Relaxed surfaces of NiGa (P213)

Miller indices refer to the conventional cell with roughly a = 4.6 Å. A slab's termination, or an adsorbate's site, needn't be the most stable one. Unless it was free, the lattice is the bulk crystal's, which may come from another functional.

A (100) slab (12 Ga and 12 Ni atoms), relaxed in r2SCAN:
24
Lattice="4.6078 0 0 0 4.6078 0 0 0 26.4916" pbc="T T F"
Ga 0.744 1.79 7.146
Ni 1.585 4.09 7.263
Ga 3.851 3.939 7.767
Ni 2.996 1.652 7.989
Ni 0.638 0.679 9.33
Ga 1.618 3.028 9.433
Ga 3.027 0.71 10.217
Ni 3.971 2.964 10.253
Ni 1.651 3.958 11.634
Ga 0.715 1.586 11.683
Ga 3.896 3.887 12.508
Ni 2.961 1.648 12.577
Ni 0.657 0.656 13.914
Ga 1.592 3.024 13.984
Ga 3.019 0.718 14.809
Ni 3.955 2.954 14.858
Ni 1.667 3.948 16.238
Ga 0.723 1.594 16.275
Ga 3.922 3.884 17.058
Ni 2.942 1.625 17.161
Ni 0.692 0.652 18.502
Ga 1.547 2.973 18.725
Ni 3.889 2.822 19.228
Ga 3.048 0.514 19.345

A (210) slab (20 Ga and 20 Ni atoms), relaxed in r2SCAN:
40
Lattice="4.6078 0 0 0 10.3034 0 0 0 22.8697" pbc="T T F"
Ga 0.665 8.268 6.963
Ga 1.714 0.709 7.228
Ni 1.645 3.131 7.218
Ga 3.905 2.393 7.258
Ni 0.614 5.941 7.343
Ga 2.94 5.152 7.396
Ni 2.959 7.565 7.519
Ni 4.01 10.194 7.704
Ni 1.683 9.43 9.038
Ga 0.665 4.193 9.063
Ni 0.668 1.768 9.228
Ga 1.577 6.903 9.332
Ni 2.933 3.406 9.516
Ga 3.922 8.556 9.459
Ga 3.029 1.008 9.714
Ni 3.895 6.03 9.656
Ga 0.738 0.064 11.092
Ni 1.647 5.304 11.115
Ni 0.683 7.946 11.318
Ga 1.581 2.774 11.386
Ga 3.885 4.439 11.484
Ni 2.987 9.57 11.552
Ni 3.951 1.908 11.755
Ga 3.042 7.148 11.778
Ni 1.592 1.182 13.214
Ga 0.725 6.204 13.155
Ni 0.629 3.806 13.353
Ga 1.618 8.96 13.411
Ga 3.881 0.31 13.537
Ni 2.972 5.444 13.642
Ga 2.969 3.02 13.807
Ni 3.987 8.086 13.832
Ni 1.706 7.321 15.166
Ni 0.655 9.95 15.351
Ni 2.918 1.272 15.527
Ga 0.636 2.061 15.474
Ga 1.601 4.819 15.612
Ga 4.018 6.504 15.642
Ni 3.949 4.082 15.652
Ga 2.969 9.248 15.907

A (110) slab (16 Ga and 16 Ni atoms), relaxed in r2SCAN:
32
Lattice="4.6078 0 0 0 6.5164 0 0 0 26.5962" pbc="T T F"
Ga 1.673 1.344 7.061
Ga 0.601 5.36 7.597
Ni 3.982 0.913 7.736
Ni 2.903 5.032 8.306
Ni 0.68 3.155 8.468
Ga 3.031 2.739 9.059
Ni 1.67 0.686 9.347
Ga 3.904 0.002 9.905
Ga 1.561 4.847 10.236
Ga 0.703 2.251 10.841
Ni 3.928 4.188 10.86
Ni 2.951 1.663 11.525
Ni 0.681 6.516 11.835
Ni 1.663 3.953 12.468
Ga 3.026 5.934 12.477
Ga 3.908 3.251 13.085
Ga 1.604 1.636 13.511
Ni 3.967 0.934 14.128
Ga 0.722 5.469 14.119
Ni 2.985 4.888 14.762
Ni 0.647 3.224 15.071
Ni 1.624 0.699 15.737
Ga 3.007 2.637 15.755
Ga 3.865 0.041 16.361
Ga 1.6 4.886 16.692
Ni 3.974 4.201 17.249
Ga 0.727 2.149 17.538
Ni 2.984 1.732 18.128
Ni 0.599 6.371 18.29
Ni 1.678 3.974 18.861
Ga 2.905 6.044 18.999
Ga 3.977 3.543 19.535

A (201) slab (20 Ga and 20 Ni atoms), relaxed in r2SCAN:
40
Lattice="4.6078 0 0 0 10.3034 0 0 0 25.4336" pbc="T T F"
Ga 1.691 2.051 7.251
Ni 3.972 1.967 7.98
Ni 0.712 4.164 8.163
Ga 0.548 10.233 8.45
Ga 3.044 4.124 8.674
Ga 1.571 6.333 8.994
Ni 2.863 10.17 9.206
Ni 1.674 2.221 9.623
Ni 3.959 6.026 9.833
Ni 0.695 8.421 9.936
Ga 3.909 1.751 10.326
Ga 0.703 4.172 10.579
Ga 3.038 8.179 10.568
Ga 1.56 0.269 11.134
Ni 2.966 3.839 11.328
Ni 1.676 6.324 11.454
Ni 3.918 10.131 11.911
Ni 0.661 2.338 12.202
Ga 3.905 5.881 12.229
Ga 0.709 8.287 12.466
Ga 3.013 2.016 12.968
Ga 1.601 4.422 13.204
Ni 2.965 7.966 13.231
Ni 1.614 0.172 13.523
Ni 3.979 3.979 13.98
Ni 0.662 6.464 14.105
Ga 3.864 10.035 14.3
Ga 0.734 2.124 14.866
Ga 3.007 6.132 14.855
Ga 1.605 8.553 15.107
Ni 2.999 1.882 15.497
Ni 1.655 4.278 15.6
Ni 3.978 8.083 15.81
Ni 0.559 0.133 16.227
Ga 3.875 3.97 16.44
Ga 0.74 6.179 16.759
Ga 2.852 0.071 16.983
Ni 3.016 6.139 17.27
Ni 1.668 8.336 17.454
Ga 3.995 8.253 18.183
